Relaxed structures: Cmcm ScGe2(010) on Im-3m W(111)

6 cells of ScGe2(010) on 5 of W(111), with [100] along [1-21]; the film is strained by +0.0% and −1.5% in the plane and +0.7% along its normal. The learned potential PET-MAD placed the film on the substrate, for up to three pairs of terminations. DFT then relaxed up to 6 Å on each side of the interface, with the rest of the substrate held and the rest of the film rigid, and the same atoms of each slab alone.

The interface (48 Ge, 24 Sc and 65 W atoms), relaxed in r2SCAN+rVV10:
137
Lattice="0 7.7376 0 -11.1682 -3.8688 0 0 0 38.4" pbc="T T F"
W -8.93 -0.004 6.708
W -4.463 -0.004 6.708
W -11.163 3.865 6.708
W -6.696 3.865 6.708
W -2.229 3.865 6.708
W -8.928 -2.583 7.438
W -11.162 1.286 7.438
W -6.694 1.286 7.438
W -2.227 1.286 7.438
W -4.461 5.154 7.438
W -11.164 -1.295 8.225
W -6.697 -1.295 8.225
W -8.93 2.573 8.225
W -4.463 2.573 8.225
W -2.229 6.442 8.225
W -8.931 -0.002 9.195
W -4.463 -0.002 9.195
W -11.164 3.867 9.195
W -6.697 3.867 9.195
W -2.23 3.867 9.195
W -8.932 -2.581 10.111
W -11.165 1.288 10.111
W -6.698 1.288 10.111
W -2.231 1.288 10.111
W -4.464 5.157 10.111
W -11.166 -1.29 11.021
W -6.699 -1.29 11.021
W -8.933 2.579 11.021
W -4.465 2.579 11.021
W -2.232 6.447 11.021
W -8.935 0 11.944
W -4.467 0 11.944
W 0 0 11.944
W -6.701 3.869 11.944
W -2.234 3.869 11.944
W -8.934 -2.577 12.876
W -6.7 1.293 12.875
W -2.232 1.293 12.873
W -4.465 5.161 12.851
W -0.001 5.162 12.857
W -11.164 -1.29 13.76
W -6.7 -1.287 13.762
W -8.938 2.581 13.766
W -4.47 2.578 13.758
W -2.232 6.448 13.757
W -8.925 0.005 14.674
W -4.468 0.01 14.689
W -0.001 0.009 14.697
W -6.714 3.873 14.674
W -2.232 3.861 14.697
W -11.164 1.281 15.536
W -4.473 5.153 15.51
W -8.948 -2.573 15.592
W -6.689 1.301 15.591
W -2.232 1.296 15.569
W -11.16 -1.288 16.504
W -6.686 -1.269 16.525
W -8.955 2.596 16.534
W -4.47 2.586 16.498
W -2.238 6.419 16.48
W -8.9 0.008 17.304
W -6.735 3.871 17.311
W -4.401 0.005 17.369
W -0.081 -0.001 17.379
W -2.237 3.815 17.401
Ge -4.505 5.208 18.117
Ge -0.019 5.223 18.191
Ge -7.82 -1.971 18.936
Ge -2.245 -0.262 18.892
Ge -7.825 1.903 18.947
Ge -3.66 2.048 18.977
Ge -0.809 2.051 18.972
Ge -6.233 -0.052 19.06
Ge -9.416 3.824 19.071
Ge -9.883 -0.403 19.547
Ge -5.764 3.456 19.566
Ge -2.425 5.008 19.742
Sc -4.101 -0.249 21.058
Sc -0.365 7.507 21.064
Sc -7.784 -0.242 21.364
Sc -7.86 3.621 21.37
Sc -4.074 3.554 21.546
Sc -0.425 3.566 21.496
Ge -2.236 1.596 22.039
Ge -9.697 -2.225 22.13
Ge -5.943 1.632 22.134
Ge -9.707 1.68 22.078
Ge -5.931 5.556 22.085
Ge -2.22 5.623 22.182
Ge -7.815 -2.205 23.793
Ge -7.815 1.664 23.793
Ge -4.093 1.664 23.793
Ge -0.37 1.664 23.793
Ge -4.093 5.533 23.793
Ge -0.37 5.533 23.793
Sc -9.677 -0.27 24.49
Sc -5.954 -0.27 24.49
Sc -2.231 -0.27 24.49
Sc -9.677 3.598 24.49
Sc -5.954 3.598 24.49
Sc -2.231 3.598 24.49
Ge -9.677 -2.205 26.682
Ge -7.815 -0.27 26.729
Ge -4.093 -0.27 26.729
Ge -9.677 1.664 26.682
Ge -5.954 1.664 26.682
Ge -2.231 1.664 26.682
Ge -7.815 3.599 26.729
Ge -4.093 3.599 26.729
Ge -0.37 3.599 26.729
Ge -5.954 5.533 26.682
Ge -2.231 5.533 26.682
Ge -0.37 7.467 26.729
Sc -7.818 -2.211 28.881
Sc -7.818 1.658 28.881
Sc -4.095 1.658 28.881
Sc -0.372 1.658 28.881
Sc -4.095 5.527 28.881
Sc -0.372 5.527 28.881
Ge -9.678 -0.274 29.657
Ge -5.956 -0.274 29.657
Ge -2.233 -0.274 29.657
Ge -9.678 3.595 29.657
Ge -5.956 3.595 29.657
Ge -2.233 3.595 29.657
Ge -7.82 -0.271 31.486
Ge -4.097 -0.271 31.486
Ge -7.82 3.598 31.486
Ge -4.097 3.598 31.486
Ge -0.374 3.598 31.486
Ge -0.374 7.466 31.486
Sc -9.682 -2.205 31.699
Sc -9.682 1.664 31.699
Sc -5.959 1.664 31.699
Sc -2.236 1.664 31.699
Sc -5.959 5.533 31.699
Sc -2.236 5.533 31.699

The strained slab of Cmcm ScGe2(010) alone (48 Ge and 24 Sc atoms), relaxed in r2SCAN+rVV10:
72
Lattice="0 7.7376 0 -11.1682 -3.8688 0 0 0 25.6" pbc="T T F"
Ge -7.87 -2.362 6.479
Ge -9.734 -0.426 6.457
Ge -6.008 -0.427 6.463
Ge -2.287 -0.427 6.46
Ge -7.869 1.51 6.477
Ge -4.146 1.508 6.479
Ge -0.423 1.51 6.476
Ge -9.729 3.441 6.464
Ge -6.01 3.442 6.46
Ge -2.285 3.442 6.465
Ge -4.147 5.378 6.475
Ge -0.423 5.375 6.48
Sc -7.87 -0.427 8.748
Sc -4.147 3.442 8.749
Sc -0.424 7.311 8.748
Sc -4.147 -0.427 8.752
Sc -7.869 3.442 8.752
Sc -0.424 3.442 8.753
Ge -9.731 -2.362 9.442
Ge -9.731 1.507 9.442
Ge -6.008 1.507 9.442
Ge -2.285 1.507 9.442
Ge -6.008 5.376 9.442
Ge -2.285 5.376 9.442
Ge -7.87 -2.362 11.155
Ge -7.87 1.507 11.155
Ge -4.147 1.507 11.155
Ge -0.424 1.507 11.155
Ge -4.147 5.376 11.155
Ge -0.424 5.376 11.155
Sc -9.731 -0.428 11.852
Sc -6.008 -0.428 11.852
Sc -2.285 -0.428 11.852
Sc -9.731 3.441 11.852
Sc -6.008 3.441 11.852
Sc -2.285 3.441 11.852
Ge -9.731 -2.362 14.044
Ge -9.731 1.507 14.044
Ge -6.008 1.507 14.044
Ge -2.286 1.507 14.044
Ge -6.008 5.376 14.044
Ge -2.286 5.376 14.044
Ge -7.87 -0.428 14.091
Ge -4.147 -0.428 14.091
Ge -7.87 3.441 14.091
Ge -4.147 3.441 14.091
Ge -0.424 3.441 14.091
Ge -0.424 7.31 14.091
Sc -7.872 -2.368 16.243
Sc -7.872 1.501 16.243
Sc -4.149 1.501 16.243
Sc -0.426 1.501 16.243
Sc -4.149 5.37 16.243
Sc -0.426 5.37 16.243
Ge -9.733 -0.431 17.019
Ge -6.01 -0.431 17.019
Ge -2.287 -0.431 17.019
Ge -9.733 3.438 17.019
Ge -6.01 3.438 17.019
Ge -2.287 3.438 17.019
Ge -7.874 -0.428 18.848
Ge -4.152 -0.428 18.848
Ge -7.874 3.44 18.848
Ge -4.152 3.44 18.848
Ge -0.429 3.44 18.848
Ge -0.429 7.309 18.848
Sc -9.736 -2.362 19.061
Sc -9.736 1.507 19.061
Sc -6.013 1.507 19.061
Sc -2.291 1.507 19.061
Sc -6.013 5.375 19.061
Sc -2.291 5.375 19.061

The interface (48 Ge, 24 Sc and 65 W atoms), relaxed in r2SCAN+rVV10:
137
Lattice="0 7.7376 0 -11.1682 -3.8688 0 0 0 38.4" pbc="T T F"
W -8.93 -0.004 6.681
W -4.463 -0.004 6.681
W -11.163 3.865 6.681
W -6.696 3.865 6.681
W -2.229 3.865 6.681
W -8.928 -2.583 7.411
W -11.162 1.286 7.411
W -6.694 1.286 7.411
W -2.227 1.286 7.411
W -4.461 5.154 7.411
W -11.164 -1.295 8.198
W -6.697 -1.295 8.198
W -8.93 2.573 8.198
W -4.463 2.573 8.198
W -2.229 6.442 8.198
W -8.931 -0.002 9.168
W -4.463 -0.002 9.168
W -11.164 3.867 9.168
W -6.697 3.867 9.168
W -2.23 3.867 9.168
W -8.932 -2.581 10.084
W -11.165 1.288 10.084
W -6.698 1.288 10.084
W -2.231 1.288 10.084
W -4.464 5.157 10.084
W -11.166 -1.29 10.994
W -6.699 -1.29 10.994
W -8.933 2.579 10.994
W -4.465 2.579 10.994
W -2.232 6.447 10.994
W -8.935 0 11.917
W -4.467 0 11.917
W 0 0 11.917
W -6.701 3.869 11.917
W -2.234 3.869 11.917
W -8.932 -2.577 12.837
W -11.165 1.293 12.835
W -6.703 1.29 12.837
W -2.228 1.289 12.836
W -4.465 5.168 12.837
W -11.162 -1.288 13.743
W -6.7 -1.283 13.737
W -8.936 2.581 13.745
W -4.466 2.581 13.714
W -2.231 6.454 13.735
W -11.165 -3.866 14.642
W -8.938 0.004 14.643
W -4.469 0.011 14.63
W -6.701 3.885 14.629
W -2.23 3.883 14.627
W -8.897 -2.582 15.584
W -6.726 1.291 15.59
W -2.211 1.29 15.589
W -4.465 5.174 15.572
W -0.031 5.155 15.582
W -4.463 2.598 16.388
W -6.7 -1.294 16.492
W -8.925 2.584 16.471
W -0.003 2.584 16.465
W -2.232 6.442 16.489
W -4.467 0.11 17.212
W -9.008 0.02 17.259
W -6.635 3.781 17.258
W -2.292 3.779 17.254
W -11.099 3.89 17.255
Sc -4.463 5.409 18.718
Sc -8.388 -2.314 18.824
Sc -0.533 5.422 18.822
Ge -2.547 -0.273 19.149
Ge -6.363 -0.28 19.169
Sc -8.14 1.838 19.225
Sc -0.773 1.842 19.227
Sc -4.457 1.871 19.289
Ge -9.948 -0.235 19.745
Ge -10.138 3.631 19.742
Ge -6.35 3.764 19.794
Ge -2.564 3.769 19.787
Ge -4.46 -0.255 21.2
Ge -8.104 -0.197 21.37
Ge -0.81 -0.195 21.374
Ge -8.208 3.719 21.478
Ge -4.457 3.739 21.484
Ge -0.714 3.721 21.476
Sc -10.05 -2.107 22.014
Sc -6.315 -2.065 21.982
Sc -6.297 1.721 22.005
Sc -2.617 1.722 22.006
Sc -10.038 1.761 22.012
Sc -2.604 5.675 21.983
Ge -8.178 -2.111 24.244
Ge -10.04 -0.177 24.198
Ge -6.317 -0.177 24.198
Ge -2.594 -0.177 24.198
Ge -8.178 1.758 24.244
Ge -4.455 1.758 24.244
Ge -0.733 1.758 24.244
Ge -10.04 3.692 24.198
Ge -6.317 3.692 24.198
Ge -2.594 3.692 24.198
Ge -4.455 5.627 24.244
Ge -0.733 5.627 24.244
Sc -8.178 -0.177 26.437
Sc -4.455 -0.177 26.437
Sc -0.733 -0.177 26.437
Sc -8.178 3.692 26.437
Sc -4.455 3.692 26.437
Sc -0.733 3.692 26.437
Ge -10.04 -2.111 27.134
Ge -6.317 -2.111 27.134
Ge -10.04 1.758 27.134
Ge -6.317 1.758 27.134
Ge -2.594 1.758 27.134
Ge -2.594 5.627 27.134
Ge -8.177 -2.111 28.85
Ge -8.177 1.757 28.85
Ge -4.454 1.757 28.85
Ge -0.732 1.757 28.85
Ge -4.454 5.626 28.85
Ge -0.732 5.626 28.85
Sc -10.04 -0.178 29.462
Sc -6.318 -0.178 29.462
Sc -2.595 -0.178 29.462
Sc -10.04 3.691 29.462
Sc -6.318 3.691 29.462
Sc -2.595 3.691 29.462
Ge -10.034 -2.103 31.743
Ge -6.311 -2.103 31.743
Ge -10.034 1.766 31.743
Ge -6.311 1.766 31.743
Ge -2.589 1.766 31.743
Ge -2.589 5.635 31.743
Ge -8.179 -0.176 31.756
Ge -4.456 -0.176 31.756
Ge -0.733 -0.176 31.756
Ge -8.179 3.693 31.756
Ge -4.456 3.693 31.756
Ge -0.733 3.693 31.756

The strained slab of Cmcm ScGe2(010) alone (48 Ge and 24 Sc atoms), relaxed in r2SCAN+rVV10:
72
Lattice="0 7.7376 0 -11.1682 -3.8688 0 0 0 25.6" pbc="T T F"
Sc -8.182 -2.081 6.557
Sc -8.182 1.788 6.556
Sc -4.459 1.788 6.557
Sc -0.737 1.788 6.557
Sc -4.46 5.657 6.556
Sc -0.737 5.657 6.558
Ge -10.043 -0.147 6.8
Ge -2.598 -0.147 6.798
Ge -10.043 3.723 6.85
Ge -6.321 3.722 6.802
Ge -6.321 -0.146 6.851
Ge -2.598 3.723 6.853
Ge -8.19 -0.146 8.664
Ge -4.45 -0.146 8.662
Ge -0.746 -0.146 8.663
Ge -8.174 3.722 8.664
Ge -4.468 3.722 8.665
Ge -0.727 3.722 8.664
Sc -10.044 -2.087 9.318
Sc -6.321 -2.074 9.318
Sc -10.043 1.795 9.318
Sc -6.321 1.782 9.318
Sc -2.598 1.795 9.318
Sc -2.598 5.65 9.318
Ge -10.043 -0.146 11.508
Ge -6.32 -0.147 11.508
Ge -2.597 -0.147 11.508
Ge -10.043 3.722 11.508
Ge -6.32 3.722 11.508
Ge -2.597 3.722 11.508
Ge -8.181 -2.081 11.554
Ge -8.181 1.788 11.554
Ge -4.459 1.788 11.554
Ge -0.736 1.788 11.554
Ge -4.459 5.657 11.554
Ge -0.736 5.657 11.554
Sc -8.181 -0.147 13.747
Sc -4.459 -0.147 13.747
Sc -0.736 -0.147 13.747
Sc -8.181 3.722 13.747
Sc -4.459 3.722 13.747
Sc -0.736 3.722 13.747
Ge -10.043 -2.081 14.444
Ge -6.32 -2.081 14.444
Ge -10.043 1.788 14.444
Ge -6.32 1.788 14.444
Ge -2.598 1.788 14.444
Ge -2.598 5.657 14.444
Ge -8.18 -2.081 16.16
Ge -8.18 1.787 16.16
Ge -4.458 1.788 16.16
Ge -0.735 1.788 16.16
Ge -4.458 5.656 16.16
Ge -0.735 5.656 16.16
Sc -10.044 -0.148 16.772
Sc -6.321 -0.148 16.772
Sc -2.598 -0.148 16.772
Sc -10.044 3.721 16.772
Sc -6.321 3.721 16.772
Sc -2.598 3.721 16.772
Ge -10.037 -2.072 19.053
Ge -6.315 -2.072 19.053
Ge -8.182 -0.146 19.066
Ge -4.459 -0.146 19.066
Ge -0.737 -0.146 19.066
Ge -10.037 1.796 19.053
Ge -6.315 1.796 19.053
Ge -2.592 1.796 19.053
Ge -8.182 3.723 19.066
Ge -4.459 3.723 19.066
Ge -0.737 3.723 19.066
Ge -2.592 5.665 19.053
